Relaxed point defects in PbCa4O5 (I4/m)

Each is one defect in a periodic cell, named by the atoms that it adds and removes. Nearby atoms may have rearranged, and its site needn't be the most stable one. Unless it was free, the lattice is the bulk crystal's, which may come from another functional.

One O vacancy (Ca32O39Pb8, charge +2), loosely relaxed in r2SCAN:
79
Lattice="-7.7264 7.7264 0 -7.7264 -7.7264 0 -7.7264 0 9.7905" pbc="T T T"
O -8.558 -5.318 0.006
O -11.59 -3.863 0.004
O -6.902 -2.406 0.011
O -10.131 -0.824 0.01
O -2.407 -0.833 0.007
Pb -7.725 -0.003 0.03
O -13.045 0.832 0.006
O -5.321 0.822 0.012
O -8.547 2.402 0.011
O -11.589 3.862 0.003
O -6.896 5.317 0.007
Pb -15.452 -0.001 0.144
O -10.7 -6.317 2.449
Ca -8.574 -5.246 2.444
Pb -11.588 -3.864 2.446
O -9.152 -3.018 2.45
Ca -14.605 -2.481 2.445
Ca -6.91 -2.339 2.445
O -12.48 -1.412 2.45
Ca -10.066 -0.816 2.445
O -7.728 -0.001 2.448
Ca -12.971 0.846 2.441
Ca -5.389 0.812 2.446
O -10.745 1.425 2.448
Ca -8.542 2.338 2.447
O -14.041 2.971 2.448
O -6.3 3.018 2.449
Pb -11.589 3.862 2.446
Ca -10.208 6.877 2.445
O -4.707 -1.428 2.45
O -9.136 4.754 2.45
Pb -15.453 0.001 4.759
Ca -10.798 -6.2 4.904
Ca -13.916 -4.674 4.925
O -11.589 -3.863 4.889
Ca -9.263 -3.055 4.924
O -14.62 -2.41 4.883
O -6.905 -2.407 4.88
Ca -12.382 -1.525 4.903
O -17.861 -0.832 4.882
O -10.131 -0.825 4.879
Pb -7.726 -0.001 4.871
O -13.045 0.832 4.881
O -5.32 0.823 4.881
Ca -10.779 1.535 4.924
O -16.283 2.407 4.883
O -8.55 2.405 4.879
Ca -13.927 3.072 4.902
O -11.59 3.862 4.89
Ca -9.252 4.654 4.905
Ca -12.4 6.189 4.924
O -15.452 -0.001 6.97
O -14.03 -4.705 7.339
Pb -11.59 -3.865 7.341
O -9.149 -3.026 7.34
Ca -14.65 -2.339 7.302
Ca -17.791 -0.803 7.302
Ca -13.114 0.801 7.301
O -18.478 1.421 7.349
O -10.75 1.421 7.339
Ca -16.254 2.336 7.302
O -14.03 3.025 7.348
Pb -11.588 3.863 7.342
O -12.429 6.303 7.34
Ca -13.117 -6.927 7.377
O -16.873 -3.025 7.351
O -12.427 -1.423 7.351
Ca -10.061 -0.802 7.378
Ca -8.526 2.335 7.377
Ca -14.654 5.391 7.377
O -7.727 -0.001 7.723
Ca -13.927 -4.656 9.786
Ca -16.988 -3.054 9.766
Ca -20.108 -1.524 9.785
Ca -12.399 -1.538 9.767
Ca -18.507 1.536 9.765
Ca -10.796 1.525 9.787
Ca -13.916 3.053 9.765
Ca -16.979 4.652 9.786

One O vacancy (Ca32O39Pb8, charge +1, atomic moments summing to 0.5 μB), relaxed in r2SCAN:
79
Lattice="-7.7264 7.7264 0 -7.7264 -7.7264 0 -7.7264 0 9.7905" pbc="T T T"
O -8.563 -5.302 0.01
O -11.589 -3.864 0.004
O -6.891 -2.423 0.004
O -10.147 -0.836 0.003
O -2.424 -0.838 0.01
O -13.027 0.835 0.01
O -5.305 0.834 0.004
O -8.56 2.421 0.003
O -11.589 3.862 0.004
O -6.89 5.301 0.009
Pb -15.452 -0.002 0.11
O -10.723 -6.311 2.447
Ca -8.567 -5.268 2.447
Pb -11.589 -3.864 2.447
O -9.156 -3.011 2.448
Ca -14.611 -2.461 2.447
Ca -6.925 -2.326 2.447
O -12.455 -1.417 2.448
O -4.716 -1.431 2.448
Ca -10.051 -0.802 2.447
O -7.726 -0.001 2.446
Ca -12.994 0.84 2.447
Ca -5.4 0.8 2.447
O -10.737 1.429 2.447
Ca -8.527 2.325 2.447
O -14.037 2.995 2.447
O -6.296 3.008 2.447
Pb -11.589 3.863 2.447
O -9.141 4.73 2.448
Ca -10.186 6.885 2.448
Pb -15.453 0 4.787
Ca -10.795 -6.201 4.9
Ca -13.922 -4.67 4.917
O -11.589 -3.864 4.891
Ca -9.257 -3.058 4.917
O -14.615 -2.426 4.884
O -6.891 -2.423 4.891
Ca -12.384 -1.528 4.898
O -17.877 -0.837 4.885
O -10.148 -0.836 4.891
Pb -7.726 -0.002 4.911
O -13.028 0.836 4.885
O -5.305 0.834 4.891
Ca -10.784 1.53 4.917
O -16.288 2.423 4.885
O -8.562 2.421 4.89
Ca -13.926 3.067 4.899
O -11.589 3.863 4.891
Ca -9.252 4.657 4.899
Ca -12.395 6.195 4.917
O -15.453 0.002 7.181
O -14.029 -4.704 7.338
Pb -11.589 -3.864 7.343
O -16.876 -3.024 7.347
O -9.151 -3.025 7.34
Ca -14.655 -2.33 7.317
O -12.429 -1.425 7.347
Ca -17.782 -0.798 7.318
Ca -13.122 0.797 7.317
O -18.477 1.424 7.346
O -10.75 1.423 7.338
Ca -16.25 2.329 7.318
O -14.028 3.023 7.346
Pb -11.589 3.862 7.343
O -12.428 6.301 7.339
Ca -13.123 -6.93 7.367
Ca -10.057 -0.799 7.368
Ca -8.524 2.328 7.367
Ca -14.655 5.395 7.367
O -7.726 -0.004 7.501
Ca -13.926 -4.659 9.786
Ca -16.983 -3.059 9.768
Ca -20.11 -1.528 9.786
Ca -12.395 -1.531 9.769
Pb -15.453 0 9.773
Ca -18.51 1.53 9.769
Ca -10.795 1.526 9.787
Ca -13.922 3.057 9.768
Ca -16.979 4.658 9.787

One Ca vacancy (Ca31O40Pb8, charge -2), relaxed in r2SCAN:
79
Lattice="-7.7264 7.7264 0 -7.7264 -7.7264 0 -7.7264 0 9.7905" pbc="T T T"
O -6.971 -2.217 0
O -5.314 0.813 -0.001
O -8.594 2.531 -0.001
Ca -8.477 -5.381 2.408
Pb -11.571 -3.885 2.438
O -9.148 -3.041 2.449
Ca -6.92 -2.398 2.409
Ca -14.644 -2.311 2.418
O -4.71 -1.452 2.44
Ca -10.061 -0.807 2.433
O -15.439 0.021 2.433
Ca -13.121 0.839 2.394
Ca -5.408 0.769 2.432
O -10.751 1.414 2.428
Ca -8.549 2.365 2.411
O -6.304 3.004 2.415
Pb -11.693 3.835 2.371
Ca -10.055 6.928 2.424
O -10.76 -6.304 2.469
O -12.42 -1.425 2.469
O -7.729 -0.02 2.461
O -9.133 4.739 2.46
O -14.02 3.025 2.669
Ca -13.927 -4.66 4.834
Ca -10.794 -6.196 4.899
O -11.583 -3.864 4.892
Ca -9.258 -3.068 4.919
O -14.613 -2.417 4.864
O -6.886 -2.416 4.924
Ca -12.386 -1.536 4.89
O -17.888 -0.844 4.895
O -10.163 -0.843 4.891
Pb -15.441 0.003 4.898
Pb -7.716 0.001 4.889
O -13.013 0.821 4.928
O -5.287 0.82 4.862
Ca -10.794 1.531 4.885
O -16.317 2.439 4.934
O -8.59 2.437 4.855
O -11.582 3.863 4.894
Ca -9.257 4.657 4.866
Ca -12.384 6.19 4.896
Ca -13.926 3.067 4.952
O -14.021 -4.702 7.116
O -16.874 -3.04 7.338
O -9.131 -2.987 7.327
O -12.437 -1.451 7.348
O -15.455 -0.019 7.324
O -10.758 1.423 7.315
Pb -11.571 3.843 7.349
O -12.418 6.301 7.318
Ca -13.12 -6.888 7.394
Pb -11.693 -3.891 7.414
Ca -14.646 -2.396 7.382
Ca -17.787 -0.807 7.353
Ca -10.055 -0.798 7.364
O -7.713 0.021 7.351
Ca -13.133 0.771 7.356
O -18.478 1.415 7.356
Ca -8.476 2.346 7.378
Ca -16.276 2.366 7.376
O -14.03 3.004 7.371
Ca -14.643 5.416 7.37
Pb -15.351 -7.532 9.788
O -16.46 -5.351 9.789
Ca -16.91 -3.115 9.788
Ca -20.085 -1.568 9.789
Ca -12.403 -1.594 9.789
O -17.862 -0.901 9.788
O -10.192 -0.81 9.789
Pb -15.476 -0.014 9.789
O -20.673 0.667 9.79
Ca -10.83 1.489 9.788
Ca -18.564 1.593 9.788
Ca -13.949 3.055 9.789
O -11.609 3.825 9.789
O -19.12 3.956 9.788
Ca -16.932 4.739 9.788
O -14.564 5.291 9.789

One Pb vacancy (Ca32O40Pb7, charge -2), relaxed in r2SCAN:
79
Lattice="-7.7264 7.7264 0 -7.7264 -7.7264 0 -7.7264 0 9.7905" pbc="T T T"
O -8.609 -5.207 -0.001
O -11.586 -3.864 0
Ca -9.279 -3.05 0
Ca -12.472 -1.456 -0.001
Pb -7.724 0 -0.001
O -5.271 0.826 -0.001
Ca -2.975 1.453 -0.001
Ca -10.773 1.556 0
O -11.587 3.862 0
Ca -9.178 4.747 -0.001
O -10.747 -6.305 2.447
Ca -8.506 -5.46 2.363
Pb -11.588 -3.863 2.427
Ca -14.664 -2.269 2.363
Ca -6.939 -2.341 2.443
O -12.425 -1.419 2.447
Ca -10.063 -0.785 2.443
O -7.722 0 2.42
Ca -13.182 0.785 2.362
Ca -5.38 0.783 2.443
Ca -8.509 2.341 2.442
O -14.029 3.025 2.446
Pb -11.586 3.862 2.426
O -9.142 4.703 2.448
Ca -9.992 6.944 2.362
O -9.164 -3.005 2.456
O -4.719 -1.442 2.456
O -15.45 0 2.5
O -10.727 1.439 2.455
O -6.283 3.002 2.455
Ca -10.788 -6.202 4.897
Ca -13.925 -4.662 4.892
O -11.586 -3.863 4.896
Ca -9.247 -3.065 4.892
O -14.607 -2.44 4.885
O -6.88 -2.44 4.902
Ca -12.385 -1.525 4.896
O -17.888 -0.842 4.885
O -10.164 -0.843 4.902
Pb -15.449 0 4.853
Pb -7.723 -0.001 4.935
O -13.009 0.842 4.886
O -5.283 0.842 4.903
Ca -10.787 1.524 4.892
O -16.291 2.439 4.886
O -8.564 2.44 4.903
Ca -13.925 3.064 4.897
O -11.586 3.863 4.896
Ca -9.247 4.662 4.897
Ca -12.384 6.202 4.892
O -14.03 -4.702 7.341
O -16.89 -3.004 7.334
O -9.143 -3.024 7.342
Ca -14.666 -2.341 7.345
O -12.446 -1.441 7.333
Ca -17.79 -0.784 7.345
O -7.723 -0.002 7.29
Ca -13.108 0.784 7.345
O -18.454 1.44 7.333
O -10.747 1.42 7.341
Ca -16.235 2.341 7.345
O -14.01 3.002 7.332
O -12.424 6.307 7.342
Ca -13.183 -6.943 7.426
Pb -11.586 -3.865 7.363
Ca -9.993 -0.784 7.425
O -15.45 0.001 7.368
Ca -8.507 2.267 7.425
Pb -11.587 3.864 7.363
Ca -14.664 5.457 7.425
Ca -13.996 -4.75 9.789
O -14.624 -2.454 9.789
Ca -12.397 -1.555 9.789
O -10.239 -0.885 9.789
O -17.903 -0.824 9.789
O -20.655 0.883 9.789
O -16.274 2.453 9.789
Ca -13.894 3.053 9.789
O -14.566 5.209 9.789

One interstitial O atom (Ca32O41Pb8, charge -2), loosely relaxed in r2SCAN:
81
Lattice="-7.7264 7.7264 0 -7.7264 -7.7264 0 -7.7264 0 9.7905" pbc="T T T"
O -8.625 -5.21 0.024
Ca -6.215 -4.686 0.039
O -11.558 -3.851 0.037
Ca -9.25 -3.036 0.008
O -12.901 0.885 0.006
Ca -10.75 1.551 0.001
Pb -7.794 7.613 0.114
O -8.6 6.04 1.313
Ca -8.534 -5.333 2.431
Pb -11.614 -3.849 2.433
Ca -6.902 -2.341 2.439
O -12.453 -1.425 2.437
O -4.696 -1.398 2.443
Ca -10.062 -0.799 2.44
O -7.702 -0.028 2.414
Ca -13.099 0.842 2.424
Ca -5.386 0.799 2.437
O -10.718 1.41 2.448
O -6.29 2.997 2.446
O -14.066 3.074 2.435
O -10.774 -6.281 2.455
O -9.16 -2.976 2.458
Ca -14.716 -2.416 2.481
Ca -8.503 2.255 2.471
Pb -11.501 3.849 2.479
Ca -10.103 6.939 2.506
O -15.317 0.329 2.573
O -9.3 4.277 2.867
Ca -10.8 -6.19 4.903
Ca -13.931 -4.676 4.925
O -11.596 -3.866 4.907
Ca -9.249 -3.054 4.878
O -14.616 -2.468 4.924
O -6.858 -2.466 4.864
Ca -12.413 -1.526 4.866
O -17.891 -0.841 4.917
O -10.19 -0.837 4.853
Pb -15.443 0.023 4.854
Pb -7.713 0.001 4.911
O -13.001 0.84 4.891
O -5.292 0.851 4.902
Ca -10.782 1.538 4.891
O -16.319 2.44 4.905
Ca -13.928 3.053 4.852
O -11.622 3.846 4.949
Ca -12.382 6.197 4.896
O -8.513 2.339 5.023
Ca -9.259 4.603 5.024
Pb -11.607 -3.852 7.339
O -9.148 -3.016 7.267
O -12.472 -1.44 7.281
Ca -17.785 -0.776 7.342
Ca -10.075 -0.764 7.277
O -7.736 -0.03 7.257
Ca -13.118 0.79 7.323
O -18.462 1.449 7.336
O -10.776 1.492 7.283
Ca -16.235 2.334 7.313
O -14.016 2.98 7.282
Ca -14.628 5.405 7.29
O -12.389 6.341 7.285
Ca -13.132 -6.939 7.397
O -14.017 -4.71 7.363
O -16.882 -3.015 7.402
Ca -14.659 -2.338 7.354
O -15.453 0.008 7.357
Ca -8.51 2.289 7.423
Pb -11.617 3.862 7.36
O -10.34 -0.665 9.5
O -14.387 5.237 9.531
Ca -17.002 4.658 9.66
O -11.567 -3.839 9.783
O -14.597 -2.435 9.778
Ca -20.106 -1.497 9.775
Ca -12.383 -1.512 9.77
O -17.873 -0.817 9.783
Pb -15.439 0.006 9.78
O -13.047 0.865 9.782
Ca -10.802 1.549 9.771
O -16.26 2.444 9.77
Ca -13.917 3.078 9.756

One interstitial O atom (Ca32O41Pb8, charge -1, atomic moments summing to 0.9 μB), loosely relaxed in r2SCAN:
81
Lattice="-7.7264 7.7264 0 -7.7264 -7.7264 0 -7.7264 0 9.7905" pbc="T T T"
O -8.577 -5.298 0.01
Ca -6.202 -4.67 0.023
O -11.533 -3.879 0.036
Pb -7.726 0.011 0.009
O -12.991 0.844 0.002
O -11.574 3.866 0.013
Pb -7.768 7.645 0.054
O -8.533 6.075 1.314
O -10.775 -6.29 2.444
Ca -8.533 -5.352 2.449
Pb -11.588 -3.869 2.43
O -9.156 -2.995 2.436
Ca -6.905 -2.333 2.441
O -12.436 -1.427 2.431
O -4.691 -1.404 2.429
Ca -10.068 -0.803 2.447
Ca -13.102 0.833 2.44
Ca -5.398 0.805 2.438
O -10.728 1.418 2.43
O -6.3 3.009 2.427
O -14.064 3.075 2.429
Ca -14.651 -2.398 2.479
Ca -8.517 2.288 2.464
Pb -11.555 3.849 2.463
Ca -10.094 6.935 2.49
O -7.716 -0.01 2.63
O -15.311 0.327 2.654
O -9.304 4.388 2.748
Ca -10.797 -6.189 4.894
Ca -13.928 -4.673 4.902
O -11.597 -3.869 4.919
Ca -9.257 -3.059 4.885
O -14.614 -2.457 4.896
O -6.868 -2.448 4.852
Ca -12.4 -1.524 4.865
O -17.885 -0.836 4.893
O -10.17 -0.831 4.855
Pb -15.434 0.041 4.874
Pb -7.716 -0.004 4.919
O -13.005 0.843 4.884
O -5.305 0.844 4.884
Ca -10.79 1.54 4.885
O -16.31 2.441 4.907
Ca -13.919 3.063 4.859
O -11.601 3.854 4.935
Ca -12.38 6.196 4.888
O -8.526 2.359 4.963
Ca -9.257 4.62 4.968
O -14.019 -4.702 7.339
Pb -11.61 -3.852 7.334
O -9.145 -3.014 7.286
Ca -14.662 -2.329 7.341
O -12.472 -1.438 7.274
Ca -17.783 -0.79 7.333
Ca -10.09 -0.775 7.299
Ca -13.122 0.793 7.32
O -18.478 1.436 7.335
O -10.769 1.479 7.279
Ca -16.245 2.333 7.323
O -14.023 2.98 7.276
Pb -11.612 3.855 7.341
Ca -14.619 5.385 7.303
O -12.393 6.344 7.272
Ca -13.125 -6.93 7.375
O -16.877 -3.031 7.371
Ca -8.522 2.314 7.389
O -15.459 0.006 7.505
O -7.733 -0.002 7.5
O -10.332 -0.688 9.521
O -14.373 5.245 9.529
Ca -13.917 3.08 9.748
Ca -17.005 4.667 9.686
Ca -16.98 -3.06 9.784
O -14.623 -2.436 9.762
Ca -20.092 -1.528 9.762
Ca -12.397 -1.513 9.758
O -17.867 -0.826 9.767
O -13.058 0.857 9.764
Ca -18.502 1.541 9.784
Ca -10.81 1.527 9.76
O -16.282 2.438 9.762

One interstitial O atom (Ca32O41Pb8, charge -3, atomic moments summing to 0.6 μB), loosely relaxed in r2SCAN:
81
Lattice="-7.7264 7.7264 0 -7.7264 -7.7264 0 -7.7264 0 9.7905" pbc="T T T"
Ca -6.209 -4.649 0.027
Pb -7.721 0.011 0.011
O -11.548 3.904 0.025
O -11.558 -3.896 0.054
Pb -15.463 -0.044 0.23
O -8.585 6.027 1.333
Ca -8.556 -5.338 2.403
Pb -11.609 -3.866 2.416
Ca -6.909 -2.331 2.449
O -12.428 -1.429 2.439
Ca -10.072 -0.794 2.437
Ca -13.115 0.832 2.393
Ca -5.394 0.792 2.436
O -6.287 2.99 2.448
O -14.094 3.067 2.418
O -10.797 -6.285 2.452
O -9.168 -2.97 2.46
Ca -14.696 -2.413 2.457
O -4.694 -1.403 2.46
O -7.704 -0.025 2.475
O -10.72 1.413 2.455
Ca -8.503 2.255 2.469
Pb -11.514 3.837 2.468
Ca -10.082 6.936 2.493
O -15.342 0.345 2.671
O -9.31 4.26 2.86
Ca -13.922 3.041 4.841
Ca -10.797 -6.182 4.899
Ca -13.926 -4.677 4.92
O -11.6 -3.868 4.931
Ca -9.255 -3.052 4.876
O -14.628 -2.471 4.902
O -6.853 -2.475 4.858
Ca -12.414 -1.531 4.854
O -17.892 -0.837 4.911
O -10.19 -0.829 4.856
Pb -15.442 0.024 4.89
Pb -7.707 0.009 4.936
O -12.984 0.834 4.882
O -5.29 0.85 4.899
Ca -10.778 1.541 4.892
O -16.323 2.451 4.905
Ca -12.382 6.19 4.898
O -8.508 2.339 5.024
O -11.616 3.844 4.97
Ca -9.269 4.603 5.005
O -9.137 -3.022 7.242
O -12.5 -1.458 7.234
O -13.999 2.938 7.245
O -14.022 -4.678 7.337
Ca -14.673 -2.327 7.344
Ca -10.049 -0.779 7.289
O -7.714 -0.009 7.313
Ca -13.107 0.77 7.327
O -18.441 1.453 7.304
O -10.767 1.474 7.296
Ca -16.228 2.339 7.318
Ca -14.627 5.41 7.298
O -12.401 6.358 7.289
Ca -13.134 -6.91 7.405
Pb -11.602 -3.834 7.354
O -16.898 -2.991 7.372
Ca -17.8 -0.772 7.351
O -15.454 0.007 7.431
Ca -8.508 2.29 7.437
Pb -11.625 3.853 7.38
O -10.42 -0.807 9.441
O -14.406 5.099 9.476
Ca -16.974 4.705 9.646
O -20.566 1.017 9.731
O -16.306 -5.08 9.768
Ca -17.015 -3.006 9.784
O -14.622 -2.401 9.769
Ca -20.202 -1.463 9.777
Ca -12.407 -1.542 9.777
O -17.919 -0.806 9.777
O -13.03 0.819 9.779
Ca -10.723 1.456 9.768
Ca -18.452 1.575 9.782
O -16.25 2.454 9.767
Ca -13.899 3.02 9.752

One interstitial Ca atom (Ca33O40Pb8, charge +2), loosely relaxed in r2SCAN:
81
Lattice="-7.7264 7.7264 0 -7.7264 -7.7264 0 -7.7264 0 9.7905" pbc="T T T"
O -6.898 -2.38 0.011
Ca -12.405 -1.577 0.012
Ca -4.683 -1.506 0.015
O -2.453 -0.946 0.035
O -10.191 -0.845 0.007
O -5.272 0.824 0.019
Ca -3.063 1.509 0
Ca -6.211 3.023 0.015
O -6.859 5.217 0
Ca -8.375 6.239 1.146
Pb -11.461 -3.924 2.437
O -9.18 -3.062 2.442
Ca -10.083 -0.794 2.448
O -7.783 0 2.425
O -15.391 0.089 2.434
O -10.799 1.444 2.45
O -13.958 3.06 2.442
O -10.73 -6.286 2.452
Ca -8.473 -5.409 2.463
Ca -6.962 -2.32 2.466
O -12.396 -1.418 2.477
O -4.797 -1.411 2.504
Ca -13.122 0.785 2.464
Ca -5.477 0.81 2.461
Ca -8.568 2.345 2.452
O -6.33 2.946 2.496
Pb -11.624 3.824 2.473
O -9.044 4.754 2.567
Ca -14.34 -2.583 2.747
Ca -10.39 6.967 2.702
Ca -10.775 -6.179 4.923
Ca -13.926 -4.746 4.944
O -11.573 -3.881 4.873
Ca -9.242 -3.08 4.908
O -6.928 -2.451 4.916
O -17.981 -0.845 4.948
O -10.13 -0.829 4.914
Pb -15.424 -0.017 4.885
Pb -7.772 -0.012 4.86
O -13.052 0.817 4.907
O -5.259 0.83 4.893
Ca -10.812 1.535 4.903
O -16.254 2.391 4.878
O -8.596 2.443 4.883
Ca -13.918 3.063 4.914
O -11.618 3.844 4.871
Ca -9.272 4.683 4.916
O -14.525 -2.495 4.979
Ca -12.328 -1.516 4.954
Ca -12.476 6.167 4.971
Ca -13.03 -6.921 7.248
Ca -8.572 2.447 7.234
Pb -11.68 -3.871 7.264
O -16.873 -2.992 7.335
O -9.154 -3.041 7.297
Ca -14.653 -2.297 7.34
Ca -17.795 -0.812 7.341
O -15.436 0.002 7.301
O -7.69 0.108 7.269
O -18.46 1.429 7.328
Ca -16.222 2.263 7.289
O -14.021 -4.712 7.353
O -12.399 -1.424 7.362
Ca -10.053 -0.788 7.351
Ca -13.115 0.798 7.359
O -10.741 1.425 7.366
O -14.016 3.023 7.358
Pb -11.618 3.852 7.361
Ca -14.662 5.376 7.372
O -12.463 6.291 7.383
Pb -15.225 -7.204 9.464
Ca -17.229 4.39 9.494
O -16.224 -5.209 9.723
O -20.754 0.926 9.716
Ca -13.847 -4.505 9.787
O -11.642 -3.9 9.754
Ca -16.984 -3.032 9.765
Pb -15.468 -0.005 9.788
Ca -18.535 1.462 9.776
O -16.335 2.39 9.771
O -11.565 3.832 9.779

One interstitial Ca atom (Ca33O40Pb8, charge +1, atomic moments summing to 0.6 μB), loosely relaxed in r2SCAN:
81
Lattice="-7.7264 7.7264 0 -7.7264 -7.7264 0 -7.7264 0 9.7905" pbc="T T T"
O -6.9 -2.408 0.012
Ca -12.417 -1.55 0.023
Ca -4.702 -1.513 0.013
O -10.179 -0.844 0.013
O -5.283 0.817 0.03
Ca -3.054 1.501 0.02
O -8.584 2.384 0.005
Ca -6.199 3.022 0.019
O -6.853 5.193 0.031
O -8.688 -5.153 0.08
O -2.506 -0.962 0.057
O -12.893 0.807 0.058
Ca -8.328 6.388 1.06
Ca -8.488 -5.415 2.44
Pb -11.463 -3.916 2.435
O -7.782 0.002 2.35
O -15.356 0.132 2.439
Ca -13.111 0.773 2.442
O -13.947 3.07 2.441
O -10.752 -6.321 2.483
O -9.185 -3.029 2.481
Ca -6.969 -2.322 2.464
O -12.386 -1.451 2.506
O -4.811 -1.422 2.514
Ca -10.076 -0.794 2.455
Ca -5.471 0.804 2.469
O -10.771 1.451 2.482
Ca -8.554 2.336 2.459
O -6.322 2.945 2.504
Pb -11.632 3.811 2.475
O -9.032 4.809 2.494
Ca -14.379 -2.58 2.697
Ca -10.39 6.924 2.678
Ca -10.771 -6.19 4.913
Ca -13.914 -4.731 4.934
O -11.569 -3.879 4.853
Ca -9.244 -3.083 4.92
O -14.541 -2.484 4.947
O -6.933 -2.454 4.92
Ca -12.336 -1.521 4.942
O -17.988 -0.86 4.943
O -10.135 -0.834 4.925
Pb -15.421 -0.01 4.866
Pb -7.771 -0.026 4.855
O -13.047 0.817 4.918
O -5.258 0.831 4.918
Ca -10.808 1.532 4.914
O -16.258 2.401 4.891
O -8.599 2.467 4.895
Ca -13.924 3.058 4.911
O -11.624 3.844 4.854
Ca -9.268 4.693 4.892
Ca -12.48 6.165 4.978
O -7.766 -0.105 7.145
Ca -8.571 2.473 7.24
Ca -13.016 -6.911 7.26
O -13.997 -4.639 7.293
Pb -11.654 -3.859 7.272
O -9.159 -3.077 7.344
O -16.868 -2.992 7.326
Ca -14.65 -2.292 7.326
Ca -17.787 -0.816 7.338
O -15.434 0.009 7.267
O -18.459 1.417 7.331
Ca -16.227 2.269 7.303
O -12.412 -1.429 7.361
Ca -10.046 -0.806 7.379
Ca -13.113 0.792 7.362
O -10.73 1.425 7.368
O -14.009 3.01 7.357
Pb -11.63 3.857 7.376
Ca -14.677 5.376 7.399
O -12.459 6.296 7.382
Pb -15.166 -7.055 9.3
Ca -17.207 4.397 9.589
O -11.64 -3.921 9.739
Ca -13.847 -4.524 9.783
Ca -17.003 -3.015 9.78
Pb -15.465 -0.013 9.778
Ca -18.505 1.457 9.785
O -11.611 3.848 9.759

One interstitial Pb atom (Ca32O40Pb9, charge +4), loosely relaxed in r2SCAN:
81
Lattice="-7.7264 7.7264 0 -7.7264 -7.7264 0 -7.7264 0 9.7905" pbc="T T T"
Ca -12.379 -1.59 0.03
Pb -0.132 0.035 0.022
O -13.088 0.795 0.04
Ca -9.208 4.696 0.049
O -11.595 -3.846 0.058
O -3.861 -3.748 0.065
Ca -4.722 -1.415 0.058
O -10.698 -6.315 2.331
Ca -8.502 -5.362 2.346
Ca -14.693 -2.235 2.316
O -7.795 -0.012 2.338
Ca -8.738 2.327 2.277
O -6.544 3.044 2.269
Pb -11.559 -3.859 2.437
O -9.24 -3.07 2.427
Ca -6.971 -2.327 2.391
O -4.735 -1.411 2.434
Ca -10.116 -0.799 2.393
Ca -13.13 0.796 2.407
Ca -5.421 0.826 2.4
O -10.869 1.401 2.404
O -14.029 3.06 2.426
Pb -11.672 3.89 2.442
O -9.162 4.753 2.412
Ca -10.106 6.9 2.358
O -12.438 -1.464 2.452
O -15.472 0.039 2.75
Pb -14.445 -4.496 4.462
Ca -10.564 -6.335 4.594
O -8.793 2.507 4.716
O -14.748 -2.16 4.832
O -17.715 -0.771 4.833
Pb -7.769 -0.056 4.806
O -5.162 0.77 4.765
Ca -10.894 1.548 4.843
O -16.175 2.247 4.847
O -11.355 -3.81 4.928
Ca -9.237 -3.064 4.869
O -6.955 -2.344 4.86
Ca -12.34 -1.574 4.858
O -10.096 -0.794 4.861
Pb -15.406 0.021 4.878
O -13.213 0.761 4.883
Ca -13.944 3.105 4.881
O -11.683 3.905 4.93
Ca -9.435 4.727 4.854
Ca -12.431 6.227 4.873
Ca -12.42 -5.291 6.121
O -15.478 -0.005 7.012
O -16.895 -3.019 7.281
Ca -14.673 -2.381 7.334
Ca -17.841 -0.801 7.31
Ca -10.024 -0.648 7.319
Ca -13.147 0.835 7.34
O -18.557 1.391 7.295
O -10.803 1.474 7.26
Ca -16.329 2.329 7.317
Ca -8.565 2.372 7.325
O -14.099 3.027 7.302
Pb -11.626 3.866 7.338
O -12.45 6.247 7.324
O -9.171 -2.948 7.362
O -12.412 -1.364 7.354
Ca -14.677 5.346 7.36
O -14.076 -4.787 7.475
O -7.791 -0.015 7.512
Ca -13.32 -7.189 7.624
Pb -11.367 -3.38 7.636
O -16.308 -5.308 9.732
Ca -17.012 -3.066 9.741
O -10.18 -0.816 9.718
Ca -18.598 1.527 9.718
O -16.393 2.423 9.707
Ca -13.977 3.074 9.733
O -14.627 5.333 9.746
Ca -13.942 -4.635 9.776
O -14.658 -2.386 9.769
O -17.879 -0.821 9.756
Pb -15.52 -0.004 9.763
O -13.07 0.873 9.783
Ca -10.841 1.583 9.756
